Hexagonal Zn3PBi from first principles

This crystal was derived from Mg3PBi (P-6m2; itself a randomly generated crystal) by replacing Mg by Zn.

The geometry is from PBEsol (VASP, 500 eV cutoff) under symmetry constraints. Values from the machine-learned potential PET-MAD-S 1.6 follow a separate relaxation.

Computing times, on virtual CPUs of a shared server
Method | k-points | One run
PBEsol (VASP) | 9×9×5 | not given
r2SCAN (GPAW) | 9×9×5 | 6 min on 2 CPUs
PET-MAD-S 1.6 | n/a | under 1 s on 1 CPU
One run is the wall time to compute the 5-atom cell from scratch, at fixed geometry with those k-points, plus any analysis of its bands, orbitals and charges, which differs between methods.

The density of states is a broadened average over interpolated bands, and can be 20% or more from the value at the Fermi level itself. The formation energy's elemental references include orthorhombic P.

Property | PBEsol | PET-MAD-S 1.6
Formation energy (eV/atom) | 0.067 | −0.045
Volume per atom (Å³) | 22.24 | 22.52
Bulk modulus (GPa) | n/a | 61
Density of states at E_F (states/eV per atom) | 0.20 | n/a
Shear modulus (GPa) | n/a | 19
Highest phonon at Γ (cm⁻¹) | 315 | 317

It has no band gap in PBEsol, and the states at the Fermi level are mainly Bi p and Zn s.

At 0 K, PBEsol finds it unstable, with imaginary vibration at the zone centre (down to 31i cm⁻¹), though local-orbital PBEsol in the program SIESTA finds no imaginary vibration at the zone centre. In PBEsol it is unstable against its elements.

The crystal is hexagonal (P-6m2). Its primitive cell in extended XYZ format, in Å:
5
Lattice="-2.0662 0 -3.5788 4.1325 0 0 0 -7.5203 0" pbc="T T T"
Zn 2.066 -1.398 -1.193
Zn 0 -3.76 -2.386
Zn 2.066 -6.122 -1.193
P 2.066 -3.76 -1.193
Bi 0 0 0